Relaxed point defects in Cd3In3PAs2Se3 (P3m1)

Each is one defect in a periodic cell, named by the atoms that it adds and removes. Nearby atoms may have rearranged, and its site needn't be the most stable one. Unless it was free, the lattice is the bulk crystal's, which may come from another functional.

Cd in place of one Se atom (As14Cd22In21P7Se20, charge -4), relaxed in r2SCAN:
84
Lattice="8.5789 7.4295 0 10.7236 -3.7148 0 4.2894 0 -21.2147" pbc="T T T"
P 8.585 -0.003 -21.211
P 12.874 -0.003 -21.212
P 10.731 3.709 -21.205
P 19.314 3.72 -21.19
P 12.893 7.419 -21.197
In 8.587 2.484 -20.451
In 12.885 2.486 -20.457
In 17.174 2.475 -20.463
In 10.733 -1.226 -20.445
In 15.02 -1.238 -20.442
In 21.469 2.482 -20.447
In 15.031 6.19 -20.435
Se 10.743 -1.255 -17.808
Se 15.008 -1.267 -17.81
Se 8.531 2.46 -17.814
Se 12.881 2.516 -17.818
Se 17.153 2.462 -17.826
Se 21.475 2.489 -17.813
Se 14.992 6.205 -17.808
Cd 14.996 1.209 -16.775
Cd 19.336 1.24 -16.8
Cd 10.723 1.254 -16.842
Cd 17.134 4.962 -16.799
Cd 12.874 -2.481 -16.622
Cd 6.417 1.236 -16.614
Cd 12.87 4.969 -16.618
As 10.703 1.259 -14.25
As 14.987 1.208 -14.18
As 19.315 1.263 -14.208
As 17.112 4.968 -14.208
As 13.073 -2.607 -14.02
As 6.178 1.115 -14.011
As 12.876 5.217 -14.016
In 12.806 -0.078 -13.423
In 17.199 -0.06 -13.444
In 8.5 0.092 -13.445
In 14.922 3.719 -13.407
In 10.806 3.756 -13.411
In 19.322 3.813 -13.439
In 4.282 0.005 -11.995
Se 8.722 -0.047 -10.773
Se 17.28 0.128 -10.769
Se 12.84 0.153 -10.756
Se 19.067 3.784 -10.772
Se 10.581 3.621 -10.744
Se 14.983 3.65 -10.734
Cd 10.68 6.274 -10.43
Cd 15.067 -1.258 -10.308
Cd 6.376 -1.148 -10.149
Cd 10.853 -1.248 -9.704
Cd 8.484 2.363 -9.709
Cd 12.788 2.592 -9.705
Cd 17.069 2.498 -9.608
Cd 4.157 0.022 -9.065
As 15.025 -1.232 -7.266
As 10.74 6.177 -7.279
As 6.494 -1.285 -7.234
As 10.753 -1.284 -7.066
As 8.56 2.437 -7.075
As 12.88 2.48 -7.071
As 17.184 2.447 -7.001
In 12.937 -2.506 -6.294
In 6.39 1.189 -6.305
In 10.736 1.222 -6.292
In 8.661 4.948 -6.252
In 12.889 4.999 -6.313
In 8.573 -2.477 -6.191
In 15.018 1.187 -6.214
Se 2.175 1.218 -3.589
Se 6.44 1.22 -3.596
Se 10.732 1.225 -3.585
Se 12.894 4.95 -3.6
Se 8.63 -2.5 -3.493
Se 15.021 1.239 -3.505
Se 8.599 4.92 -3.544
Cd 12.869 -0.02 -2.554
Cd 10.763 3.704 -2.555
Cd 4.314 -0.016 -2.545
Cd 8.587 0.001 -2.547
Cd 6.453 3.694 -2.537
Cd 15.027 3.723 -2.524
Cd 19.36 3.679 -2.526
P 12.87 -0.012 -0.003
P 10.744 3.707 -0.004

Cd in place of one Se atom (As14Cd22In21P7Se20, charge -1, atomic moments summing to 0.5 μB), relaxed in r2SCAN:
84
Lattice="8.5789 7.4295 0 10.7236 -3.7148 0 4.2894 0 -21.2147" pbc="T T T"
P 4.302 0 -21.2
P 15.009 3.708 -21.184
P 19.313 3.721 -21.167
In 10.713 -1.209 -20.493
In 15.016 -1.218 -20.495
In 8.589 2.508 -20.498
In 12.864 2.481 -20.465
In 17.165 2.494 -20.457
In 21.466 2.487 -20.462
In 15.024 6.198 -20.462
Se 8.626 2.531 -17.86
Se 10.672 -1.206 -17.849
Se 15.018 -1.233 -17.849
Se 12.86 2.445 -17.814
Se 17.161 2.479 -17.8
Se 10.753 6.181 -17.815
Se 15.033 6.165 -17.809
Cd 12.828 -2.45 -16.906
Cd 6.491 1.258 -16.929
Cd 10.701 1.241 -16.764
Cd 15.016 1.227 -16.791
Cd 19.319 1.269 -16.775
Cd 12.889 4.915 -16.779
Cd 17.178 4.944 -16.735
As 12.857 -2.444 -14.316
As 6.505 1.281 -14.338
As 10.684 1.238 -14.15
As 15.017 1.241 -14.179
As 19.326 1.265 -14.163
As 12.895 4.992 -14.17
As 17.206 4.939 -14.114
In 12.859 0.009 -13.379
In 17.181 0.006 -13.365
In 4.336 0.139 -13.449
In 8.532 0.007 -13.275
In 10.758 3.739 -13.339
In 15.028 3.732 -13.32
In 19.395 3.739 -13.267
Cd 4.321 0.324 -10.781
Se 12.643 0.033 -10.72
Se 17.172 0.037 -10.702
Se 15.155 3.509 -10.669
Se 10.64 3.596 -10.683
Se 8.194 -0.192 -10.633
Se 19.714 3.651 -10.623
Cd 10.499 -1.312 -9.751
Cd 14.887 -0.932 -9.657
Cd 8.485 2.301 -9.728
Cd 12.867 2.472 -9.7
Cd 17.489 2.497 -9.71
Cd 14.374 5.775 -9.513
Cd 11.347 5.867 -9.458
As 10.696 -1.228 -7.108
As 8.561 2.471 -7.092
As 12.86 2.526 -7.051
As 17.172 2.49 -7.079
As 6.433 -1.273 -6.973
As 14.997 -1.183 -7.043
As 10.714 6.169 -6.932
In 12.852 -2.442 -6.258
In 6.421 1.247 -6.253
In 10.721 1.258 -6.255
In 8.603 -2.469 -6.179
In 15.011 1.297 -6.207
In 8.553 4.943 -6.195
In 12.873 4.984 -6.066
Se 12.852 -2.448 -3.581
Se 6.413 1.245 -3.58
Se 10.707 1.237 -3.584
Se 8.598 -2.485 -3.521
Se 15.016 1.263 -3.541
Se 8.572 4.941 -3.534
Se 12.868 4.937 -3.433
Cd 8.56 0.013 -2.56
Cd 12.86 0.024 -2.554
Cd 4.264 0.035 -2.549
Cd 6.427 3.712 -2.543
Cd 10.696 3.685 -2.511
Cd 15.045 3.712 -2.487
Cd 19.328 3.707 -2.528
P 4.277 0.019 -0.004
P 8.573 0.006 -0.014
P 12.866 0.017 -0.008
P 6.441 3.724 -0.003

Cd in place of one Se atom (As14Cd22In21P7Se20, charge -3, atomic moments summing to 0.5 μB), relaxed in r2SCAN:
84
Lattice="8.5789 7.4295 0 10.7236 -3.7148 0 4.2894 0 -21.2147" pbc="T T T"
P 10.718 3.707 -21.2
P 19.301 3.719 -21.194
P 12.883 7.422 -21.202
In 10.725 -1.226 -20.462
In 15.01 -1.234 -20.457
In 8.569 2.482 -20.453
In 12.874 2.488 -20.456
In 17.16 2.477 -20.468
In 21.458 2.483 -20.461
In 15.024 6.195 -20.442
Se 10.741 -1.268 -17.82
Se 15.011 -1.268 -17.817
Se 8.504 2.442 -17.808
Se 12.863 2.5 -17.813
Se 17.143 2.456 -17.826
Se 10.746 6.175 -17.821
Se 15.002 6.186 -17.808
Cd 10.699 1.233 -16.857
Cd 14.987 1.206 -16.781
Cd 19.317 1.226 -16.812
Cd 17.15 4.949 -16.794
Cd 12.887 -2.507 -16.696
Cd 6.386 1.2 -16.619
Cd 12.877 4.956 -16.639
As 10.675 1.254 -14.26
As 14.986 1.204 -14.181
As 19.312 1.253 -14.214
As 17.124 4.965 -14.195
As 13.007 -2.571 -14.089
As 6.174 1.121 -14.004
As 12.877 5.214 -14.033
In 12.79 -0.051 -13.434
In 17.196 -0.054 -13.428
In 8.486 0.079 -13.431
In 14.928 3.723 -13.438
In 10.808 3.751 -13.443
In 19.317 3.787 -13.422
In 4.136 0.114 -12.163
Se 12.805 0.095 -10.761
Se 17.288 0.132 -10.759
Se 10.645 3.501 -10.775
Se 15.051 3.589 -10.754
Se 8.6 -0.064 -10.747
Se 19.281 3.739 -10.745
Cd 15.072 -1.24 -10.287
Cd 10.835 6.074 -10.283
Cd 6.436 -1.355 -9.903
Cd 10.764 -1.242 -9.711
Cd 8.495 2.378 -9.692
Cd 12.867 2.52 -9.686
Cd 17.218 2.525 -9.631
Cd 4.274 0.043 -9.074
As 15.026 -1.185 -7.283
As 10.741 6.209 -7.296
As 6.512 -1.259 -7.108
As 10.744 -1.243 -7.075
As 8.569 2.483 -7.07
As 12.885 2.509 -7.062
As 17.183 2.477 -7.018
In 12.936 -2.461 -6.323
In 6.393 1.259 -6.293
In 10.736 1.257 -6.281
In 12.871 5.022 -6.294
In 8.617 -2.474 -6.162
In 15.02 1.221 -6.198
In 8.653 4.994 -6.248
Se 2.16 1.237 -3.622
Se 6.423 1.246 -3.597
Se 10.724 1.241 -3.587
Se 8.587 4.939 -3.554
Se 12.868 4.967 -3.597
Se 8.619 -2.484 -3.486
Se 15.014 1.26 -3.506
Cd 4.29 0.006 -2.555
Cd 8.573 0.027 -2.555
Cd 12.862 -0.011 -2.561
Cd 10.741 3.715 -2.55
Cd 6.44 3.712 -2.532
Cd 15.004 3.742 -2.526
Cd 19.356 3.696 -2.531
P 4.287 0 -0.005
P 8.574 0.004 -0.004
P 12.858 -0.008 -0.011
P 10.729 3.712 -0.002

Cd in place of one P atom (As14Cd22In21P6Se21, charge +1), relaxed in r2SCAN:
84
Lattice="8.5789 7.4295 0 10.7236 -3.7148 0 4.2894 0 -21.2147" pbc="T T T"
Cd 15.016 -3.7 -21.189
P 8.49 -0.096 -21.163
P 17.199 0.005 -21.209
P 15.108 3.501 -21.199
P 10.668 3.583 -21.198
P 19.382 3.733 -21.192
In 14.904 -1.038 -20.66
In 10.707 -1.214 -20.426
In 8.5 2.361 -20.432
In 17.282 2.414 -20.41
In 12.875 2.503 -20.409
In 15.036 5.879 -20.404
In 21.188 2.187 -20.301
Se 15.018 -1.222 -17.938
Se 10.722 -1.23 -17.792
Se 8.576 2.48 -17.795
Se 12.882 2.476 -17.778
Se 17.186 2.48 -17.779
Se 15.03 6.178 -17.775
Se 10.757 6.202 -17.746
Cd 12.918 -2.393 -16.808
Cd 10.721 1.25 -16.78
Cd 15.033 1.197 -16.803
Cd 6.393 1.267 -16.818
Cd 17.179 4.953 -16.752
Cd 19.3 1.228 -16.747
Cd 12.917 4.931 -16.742
As 12.877 -2.469 -14.192
As 6.427 1.243 -14.196
As 10.723 1.242 -14.168
As 15.014 1.238 -14.186
As 8.584 4.954 -14.144
As 12.871 4.953 -14.137
As 17.163 4.956 -14.146
In 4.295 0.02 -13.33
In 8.578 0.023 -13.336
In 12.875 0.015 -13.338
In 17.155 0.009 -13.333
In 10.731 3.721 -13.314
In 15.024 3.72 -13.323
In 19.322 3.736 -13.331
Se 4.277 -0.001 -10.677
Se 8.57 0.01 -10.678
Se 12.859 0.002 -10.685
Se 17.156 0.002 -10.68
Se 10.719 3.716 -10.661
Se 15.024 3.705 -10.67
Se 19.314 3.717 -10.675
Cd 6.428 -1.238 -9.702
Cd 10.714 -1.235 -9.687
Cd 15.007 -1.233 -9.701
Cd 8.572 2.483 -9.67
Cd 12.87 2.477 -9.689
Cd 17.176 2.475 -9.675
Cd 10.722 6.189 -9.657
As 6.41 -1.221 -7.076
As 10.722 -1.233 -7.057
As 15.022 -1.215 -7.08
As 12.864 2.486 -7.064
As 8.575 2.475 -7.041
As 17.171 2.486 -7.042
As 10.719 6.193 -7.025
In 8.559 -2.44 -6.263
In 12.894 -2.445 -6.257
In 6.425 1.257 -6.227
In 10.733 1.253 -6.227
In 15.016 1.268 -6.242
In 8.582 4.954 -6.196
In 12.876 4.964 -6.21
Se 8.491 -2.387 -3.573
Se 10.719 1.249 -3.569
Se 15.018 1.248 -3.578
Se 2.231 1.298 -3.559
Se 6.381 1.261 -3.571
Se 8.584 4.944 -3.483
Se 12.892 4.946 -3.543
Cd 19.295 3.82 -3.114
Cd 4.318 -0.04 -2.48
Cd 8.548 0.114 -2.544
Cd 12.87 0.074 -2.522
Cd 6.388 3.717 -2.527
Cd 10.781 3.704 -2.513
Cd 15.009 3.675 -2.521
P 8.443 0.128 -0.019

Cd in place of one P atom (As14Cd22In21P6Se21, charge +3), relaxed in r2SCAN:
84
Lattice="8.5789 7.4295 0 10.7236 -3.7148 0 4.2894 0 -21.2147" pbc="T T T"
In 17.189 2.447 -20.465
In 10.748 -1.232 -20.433
In 15.005 -0.807 -20.395
In 21.108 2.288 -20.376
In 8.572 2.441 -20.41
In 12.844 2.525 -20.425
In 15.381 5.967 -20.367
Cd 4.288 0.008 -19.518
Se 15.007 -1.276 -17.791
Se 10.67 -1.232 -17.811
Se 12.874 2.423 -17.805
Se 8.611 2.497 -17.796
Se 17.154 2.466 -17.827
Se 21.46 2.481 -17.766
Se 14.965 6.2 -17.774
Cd 12.765 -2.425 -16.699
Cd 10.725 1.226 -16.727
Cd 19.232 1.219 -16.697
Cd 6.523 1.291 -16.694
Cd 15.03 1.292 -16.7
Cd 12.849 4.828 -16.688
Cd 17.192 4.901 -16.708
As 12.859 -2.475 -14.126
As 6.431 1.239 -14.12
As 10.722 1.236 -14.142
As 15.014 1.219 -14.122
As 12.866 4.945 -14.117
As 8.587 4.961 -14.12
As 17.137 4.955 -14.13
In 4.287 0.008 -13.303
In 8.587 0.016 -13.296
In 12.86 0.01 -13.287
In 17.175 0.011 -13.286
In 10.727 3.714 -13.287
In 15.011 3.708 -13.287
In 19.293 3.738 -13.29
Se 4.28 -0.006 -10.675
Se 8.579 -0.009 -10.668
Se 12.862 -0.005 -10.659
Se 17.16 0.005 -10.661
Se 10.717 3.716 -10.661
Se 15.014 3.705 -10.66
Se 19.298 3.719 -10.662
Cd 6.429 -1.239 -9.699
Cd 10.72 -1.239 -9.665
Cd 15.017 -1.243 -9.7
Cd 8.576 2.469 -9.692
Cd 12.862 2.475 -9.688
Cd 17.163 2.478 -9.666
Cd 10.716 6.193 -9.675
As 6.412 -1.227 -7.079
As 4.313 2.49 -7.082
As 8.584 2.452 -7.073
As 12.87 2.479 -7.071
As 10.727 -1.242 -7.041
As 17.167 2.484 -7.043
As 10.714 6.193 -7.049
In 8.555 -2.443 -6.275
In 12.908 -2.449 -6.284
In 10.741 1.25 -6.257
In 15.018 1.258 -6.269
In 8.583 4.927 -6.271
In 12.867 4.962 -6.263
In 6.441 1.249 -6.249
Se 8.516 -2.427 -3.563
Se 6.431 1.24 -3.57
Se 14.998 1.223 -3.588
Se 2.214 1.268 -3.57
Se 10.723 1.265 -3.573
Se 8.572 4.874 -3.555
Se 12.89 4.945 -3.58
Cd 19.303 3.716 -3.291
Cd 4.328 -0.041 -2.599
Cd 12.841 0.039 -2.61
Cd 8.596 0.064 -2.599
Cd 6.376 3.705 -2.593
Cd 10.78 3.73 -2.586
Cd 14.999 3.665 -2.605
P 4.341 0.012 -0.036
P 12.937 -0.004 -0.049
P 8.519 0.061 -0.04
P 10.74 3.643 -0.025
P 6.4 3.674 -0.031
P 14.988 3.743 -0.044

Cd in place of one P atom (As14Cd22In21P6Se21, charge -1), loosely relaxed in r2SCAN:
84
Lattice="8.5789 7.4295 0 10.7236 -3.7148 0 4.2894 0 -21.2147" pbc="T T T"
P 17.159 0.004 -21.182
P 10.562 3.714 -21.127
P 19.256 3.695 -21.126
Cd 23.461 3.696 -21.08
In 15.048 5.989 -20.862
In 14.881 -1.076 -20.673
In 10.741 -1.256 -20.462
In 8.499 2.374 -20.486
In 17.163 2.438 -20.458
In 12.738 2.561 -20.477
In 21.316 2.425 -20.175
Se 14.923 6.172 -18.033
Se 14.942 -1.238 -17.905
Se 10.674 -1.254 -17.793
Se 8.496 2.417 -17.808
Se 12.811 2.477 -17.807
Se 17.068 2.47 -17.793
Se 21.281 2.399 -17.534
Cd 6.316 1.159 -16.894
Cd 17.03 4.989 -16.877
Cd 12.848 -2.461 -16.804
Cd 10.672 1.233 -16.818
Cd 14.936 1.184 -16.815
Cd 12.875 4.97 -16.836
Cd 19.11 1.137 -16.729
As 12.85 -2.468 -14.166
As 6.386 1.221 -14.241
As 10.688 1.232 -14.187
As 14.976 1.233 -14.179
As 12.86 4.942 -14.193
As 17.12 4.954 -14.231
As 19.243 1.211 -14.121
In 8.537 0.008 -13.368
In 10.71 3.723 -13.359
In 19.274 3.728 -13.375
In 4.271 -0.006 -13.333
In 12.837 0.016 -13.325
In 17.106 -0.022 -13.326
In 15.004 3.723 -13.333
Se 4.298 -0.013 -10.667
Se 8.555 0.006 -10.7
Se 12.846 0.005 -10.665
Se 17.158 0.002 -10.672
Se 10.737 3.711 -10.693
Se 15.032 3.718 -10.669
Se 19.305 3.713 -10.702
Cd 10.69 -1.247 -9.686
Cd 15.013 -1.232 -9.704
Cd 8.592 2.482 -9.68
Cd 12.883 2.488 -9.667
Cd 17.18 2.482 -9.652
Cd 10.721 6.181 -9.67
Cd 6.444 -1.242 -9.626
As 10.734 -1.244 -7.064
As 4.342 2.512 -7.097
As 8.619 2.494 -7.06
As 6.48 -1.233 -6.999
As 12.901 2.499 -7.049
As 17.196 2.497 -7.03
As 10.75 6.19 -7.046
In 12.926 -2.439 -6.289
In 10.767 1.245 -6.23
In 6.473 1.277 -6.212
In 15.049 1.271 -6.198
In 8.609 4.97 -6.16
In 12.904 4.981 -6.166
In 8.627 -2.466 -6.102
Se 2.437 1.374 -3.664
Se 10.777 1.199 -3.594
Se 6.54 1.324 -3.571
Se 15.078 1.297 -3.555
Se 12.946 4.944 -3.518
Se 8.63 5.011 -3.508
Se 8.767 -2.528 -3.449
Cd 10.757 3.665 -2.573
Cd 11.184 -3.609 -2.547
Cd 4.463 0.013 -2.526
Cd 8.62 -0.003 -2.538
Cd 12.949 0.076 -2.49
Cd 15.121 3.735 -2.443
Cd 6.466 3.785 -2.439
P 4.321 -0.078 -0.004
P 8.452 0.14 -0.015
P 10.71 3.497 -0.043

Cd in place of one P atom (As14Cd22In21P6Se21, charge -3), loosely relaxed in r2SCAN:
84
Lattice="8.5789 7.4295 0 10.7236 -3.7148 0 4.2894 0 -21.2147" pbc="T T T"
P 8.726 -0.098 -21.163
P 12.944 0.125 -21.169
P 17.264 0.068 -21.169
P 10.595 3.648 -21.18
P 19.172 3.766 -21.182
P 15.013 3.644 -21.144
Cd 12.885 7.403 -21.014
In 21.317 2.464 -20.639
In 10.897 -1.211 -20.489
In 15.102 -1.148 -20.531
In 8.552 2.356 -20.491
In 12.8 2.573 -20.493
In 15.134 6.158 -20.473
In 17.139 2.487 -20.438
Se 10.784 -1.257 -17.793
Se 8.573 2.441 -17.792
Se 21.426 2.448 -17.821
Se 12.866 2.498 -17.795
Se 17.183 2.454 -17.756
Se 15.046 -1.17 -17.749
Se 15.122 6.133 -17.708
Cd 12.944 -2.517 -16.85
Cd 12.878 4.997 -16.851
Cd 6.417 1.206 -16.819
Cd 10.737 1.228 -16.835
Cd 19.354 1.216 -16.799
Cd 15.007 1.266 -16.767
Cd 17.244 4.922 -16.754
As 12.88 -2.481 -14.199
As 6.443 1.232 -14.173
As 10.733 1.232 -14.191
As 8.592 4.938 -14.163
As 12.878 4.957 -14.194
As 15.021 1.251 -14.135
As 17.198 4.931 -14.125
In 4.297 0.011 -13.34
In 8.595 0.004 -13.341
In 12.878 0.001 -13.34
In 17.173 0.003 -13.32
In 10.749 3.719 -13.338
In 15.022 3.739 -13.316
In 19.347 3.705 -13.305
Se 4.264 0.01 -10.679
Se 8.586 -0.023 -10.677
Se 12.859 -0.006 -10.67
Se 17.16 -0.002 -10.658
Se 10.726 3.708 -10.67
Se 15.006 3.72 -10.651
Se 19.311 3.703 -10.644
Cd 6.412 -1.217 -9.677
Cd 8.58 2.456 -9.671
Cd 10.729 -1.246 -9.624
Cd 15.013 -1.23 -9.649
Cd 12.864 2.468 -9.644
Cd 17.154 2.473 -9.638
Cd 10.729 6.18 -9.625
As 6.381 -1.215 -7.072
As 8.581 2.455 -7.062
As 10.726 -1.256 -7.012
As 15.008 -1.211 -7.042
As 12.854 2.479 -7.03
As 17.16 2.498 -7.027
As 10.69 6.212 -7.017
In 8.531 -2.43 -6.193
In 10.719 1.234 -6.167
In 6.425 1.262 -6.193
In 15.02 1.274 -6.179
In 8.565 4.931 -6.17
In 12.834 4.974 -6.19
In 12.895 -2.447 -6.113
Se 8.471 -2.431 -3.58
Se 6.396 1.225 -3.558
Se 8.544 4.922 -3.555
Se 12.792 4.957 -3.559
Se 12.814 -2.501 -3.5
Se 10.726 1.23 -3.531
Se 14.999 1.258 -3.546
Cd 4.25 -0.003 -2.467
Cd 8.557 0.021 -2.474
Cd 12.876 -0.017 -2.476
Cd 6.409 3.695 -2.485
Cd 10.677 3.708 -2.451
Cd 14.935 3.743 -2.488
Cd 19.145 3.706 -2.463

Cd in place of one P atom (As14Cd22In21P6Se21, charge +2, atomic moments summing to 0.5 μB), relaxed in r2SCAN:
84
Lattice="8.5789 7.4295 0 10.7236 -3.7148 0 4.2894 0 -21.2147" pbc="T T T"
P 8.574 -0.04 -21.21
Cd 4.316 0.01 -21.142
In 14.937 -0.927 -20.466
In 10.728 -1.225 -20.409
In 8.527 2.392 -20.4
In 17.205 2.409 -20.417
In 12.85 2.512 -20.4
In 15.239 5.923 -20.373
In 21.044 2.21 -20.283
Se 10.705 -1.236 -17.791
Se 15.016 -1.238 -17.849
Se 8.589 2.484 -17.785
Se 12.879 2.453 -17.783
Se 17.181 2.467 -17.793
Se 10.762 6.203 -17.764
Se 15.013 6.182 -17.787
Cd 12.867 -2.416 -16.769
Cd 10.724 1.237 -16.752
Cd 15.037 1.227 -16.762
Cd 6.438 1.256 -16.778
Cd 19.304 1.234 -16.731
Cd 12.903 4.898 -16.736
Cd 17.169 4.935 -16.743
As 12.872 -2.473 -14.169
As 6.429 1.239 -14.174
As 10.723 1.239 -14.154
As 15.015 1.235 -14.161
As 8.586 4.956 -14.139
As 12.87 4.95 -14.142
As 17.157 4.954 -14.147
In 4.294 0.014 -13.324
In 8.58 0.018 -13.325
In 12.872 0.012 -13.323
In 17.162 0.008 -13.325
In 10.732 3.721 -13.308
In 15.021 3.72 -13.315
In 19.314 3.734 -13.32
Se 4.28 -0.001 -10.679
Se 8.573 0.005 -10.678
Se 12.861 0.002 -10.679
Se 17.158 0.005 -10.681
Se 10.721 3.718 -10.665
Se 15.022 3.709 -10.671
Se 19.309 3.721 -10.674
Cd 6.429 -1.236 -9.702
Cd 10.716 -1.231 -9.685
Cd 15.012 -1.234 -9.706
Cd 8.573 2.481 -9.688
Cd 12.87 2.48 -9.694
Cd 17.173 2.477 -9.68
Cd 10.721 6.192 -9.67
As 6.415 -1.221 -7.075
As 10.723 -1.232 -7.054
As 15.027 -1.218 -7.081
As 8.578 2.467 -7.061
As 12.867 2.487 -7.069
As 17.168 2.487 -7.046
As 10.718 6.196 -7.038
In 8.561 -2.441 -6.27
In 12.896 -2.444 -6.273
In 15.016 1.266 -6.257
In 6.432 1.257 -6.238
In 10.736 1.258 -6.244
In 8.583 4.944 -6.241
In 12.873 4.967 -6.238
Se 8.507 -2.411 -3.557
Se 15.001 1.237 -3.582
Se 2.215 1.284 -3.558
Se 6.404 1.256 -3.57
Se 10.716 1.256 -3.572
Se 12.889 4.949 -3.561
Se 8.577 4.896 -3.52
Cd 19.3 3.75 -3.201
Cd 8.565 0.093 -2.567
Cd 12.849 0.061 -2.559
Cd 6.374 3.715 -2.553
Cd 14.999 3.671 -2.563
Cd 4.322 -0.036 -2.541
Cd 10.786 3.711 -2.545
P 12.916 -0.018 -0.016
P 8.47 0.098 -0.027
P 6.38 3.636 0
P 10.769 3.566 -0.003
P 15.005 3.737 -0.009

Cd in place of one P atom (As14Cd22In21P6Se21, charge -2, atomic moments summing to 0.5 μB), relaxed in r2SCAN:
84
Lattice="8.5789 7.4295 0 10.7236 -3.7148 0 4.2894 0 -21.2147" pbc="T T T"
P 17.205 0.043 -21.186
P 12.847 0.126 -21.193
P 10.557 3.677 -21.148
P 19.191 3.725 -21.143
Cd 23.475 3.684 -21.086
In 15.066 6.1 -20.742
In 14.998 -1.127 -20.608
In 10.816 -1.237 -20.481
In 8.508 2.356 -20.508
In 17.119 2.472 -20.465
In 12.75 2.566 -20.5
In 21.288 2.437 -20.354
Se 14.976 6.158 -17.917
Se 10.691 -1.258 -17.8
Se 14.96 -1.206 -17.827
Se 8.498 2.421 -17.814
Se 12.806 2.49 -17.812
Se 17.077 2.466 -17.788
Se 21.292 2.409 -17.647
Cd 6.329 1.172 -16.869
Cd 12.846 4.985 -16.856
Cd 12.857 -2.487 -16.834
Cd 10.672 1.231 -16.843
Cd 14.929 1.222 -16.797
Cd 19.157 1.156 -16.764
Cd 17.074 4.967 -16.839
As 12.845 -2.476 -14.187
As 6.393 1.223 -14.219
As 10.688 1.231 -14.203
As 14.975 1.241 -14.163
As 12.851 4.947 -14.205
As 17.133 4.942 -14.199
As 19.251 1.212 -14.144
In 8.545 0.002 -13.367
In 10.709 3.719 -13.364
In 19.285 3.717 -13.354
In 4.265 -0.002 -13.343
In 12.834 0.009 -13.339
In 17.113 -0.014 -13.33
In 14.994 3.73 -13.33
Se 4.285 -0.005 -10.678
Se 8.568 -0.007 -10.699
Se 12.849 0.001 -10.674
Se 17.161 0.005 -10.674
Se 10.733 3.71 -10.696
Se 15.019 3.722 -10.666
Se 19.308 3.708 -10.686
Cd 10.704 -1.248 -9.666
Cd 15.015 -1.23 -9.697
Cd 8.591 2.471 -9.69
Cd 12.875 2.48 -9.663
Cd 17.168 2.484 -9.651
Cd 10.723 6.178 -9.661
Cd 6.434 -1.23 -9.646
As 10.739 -1.249 -7.05
As 4.342 2.511 -7.089
As 8.623 2.476 -7.075
As 6.457 -1.226 -7.029
As 12.898 2.492 -7.048
As 17.196 2.503 -7.037
As 10.742 6.192 -7.044
In 12.931 -2.442 -6.253
In 10.767 1.24 -6.207
In 6.475 1.272 -6.208
In 15.056 1.274 -6.197
In 8.602 4.951 -6.174
In 12.894 4.978 -6.172
In 8.599 -2.45 -6.122
Se 10.772 1.207 -3.574
Se 2.367 1.331 -3.635
Se 6.529 1.293 -3.571
Se 15.072 1.288 -3.56
Se 8.696 -2.508 -3.496
Se 12.915 4.941 -3.535
Se 8.617 4.965 -3.547
Cd 4.43 0.006 -2.523
Cd 8.62 -0.015 -2.501
Cd 12.945 0.052 -2.493
Cd 10.742 3.676 -2.532
Cd 15.09 3.739 -2.45
Cd 6.466 3.762 -2.452
Cd 19.628 3.775 -2.539
P 4.386 -0.09 -0.001
P 10.691 3.579 -0.006

Cd in place of one As atom (As13Cd22In21P7Se21, charge +1), relaxed in r2SCAN:
84
Lattice="8.5789 7.4295 0 10.7236 -3.7148 0 4.2894 0 -21.2147" pbc="T T T"
P 17.164 0 -21.203
P 10.713 3.712 -21.201
P 15.011 3.709 -21.172
P 19.309 3.694 -21.21
P 8.584 -0.022 -21.11
P 12.874 -0.011 -21.14
P 12.876 7.417 -21.135
In 8.58 2.483 -20.453
In 12.865 2.487 -20.454
In 17.165 2.483 -20.459
In 10.741 -1.257 -20.436
In 15.034 -1.232 -20.441
In 21.448 2.474 -20.445
In 15.017 6.183 -20.411
Se 10.747 -1.258 -17.779
Se 15.037 -1.232 -17.784
Se 8.565 2.477 -17.798
Se 12.861 2.488 -17.792
Se 17.157 2.481 -17.805
Se 21.456 2.476 -17.791
Se 15.015 6.181 -17.758
Cd 12.903 -2.481 -16.786
Cd 6.44 1.229 -16.77
Cd 10.712 1.236 -16.827
Cd 19.306 1.245 -16.821
Cd 15.013 1.252 -16.802
Cd 12.864 4.956 -16.767
Cd 17.175 4.95 -16.789
As 12.89 -2.465 -14.157
As 10.703 1.267 -14.202
As 15.016 1.26 -14.175
As 19.318 1.271 -14.202
As 17.163 4.97 -14.164
As 6.442 1.245 -14.136
As 12.865 4.967 -14.134
In 12.852 0.043 -13.401
In 17.186 0.042 -13.384
In 4.304 0.022 -13.29
In 8.6 0.021 -13.312
In 10.713 3.74 -13.33
In 15.025 3.743 -13.328
In 19.316 3.751 -13.347
Se 12.765 0.107 -10.721
Se 17.251 0.086 -10.697
Se 19.323 3.738 -10.685
Se 10.65 3.751 -10.671
Se 15.003 3.755 -10.665
Se 8.617 0.004 -10.641
Se 4.306 0.056 -10.567
Cd 15.001 -1.053 -10.159
Cd 12.827 2.589 -9.691
Cd 17.165 2.565 -9.664
Cd 10.736 -1.266 -9.623
Cd 6.49 -1.213 -9.615
Cd 8.581 2.45 -9.58
Cd 10.702 6.215 -9.644
Cd 14.977 -1.161 -7.138
As 17.218 2.519 -7.056
As 12.655 2.562 -7.088
As 6.574 -1.418 -7.005
As 10.956 -1.242 -7.003
As 8.339 2.367 -6.97
As 10.703 6.035 -7.026
In 14.909 1.473 -6.449
In 10.599 1.232 -6.157
In 8.509 4.843 -6.153
In 8.801 -2.493 -6.12
In 12.919 4.944 -6.144
In 12.869 -2.763 -5.988
In 6.255 0.944 -6.026
Se 15.003 1.211 -3.731
Se 8.607 -2.497 -3.498
Se 10.707 1.232 -3.522
Se 8.562 4.94 -3.517
Se 12.875 4.927 -3.509
Se 2.17 1.217 -3.414
Se 6.435 1.199 -3.427
Cd 8.612 -0.03 -2.453
Cd 12.909 0.061 -2.534
Cd 15.021 3.635 -2.544
Cd 6.375 3.74 -2.533
Cd 10.707 3.71 -2.496
Cd 4.316 -0.061 -2.416
Cd 19.295 3.681 -2.448
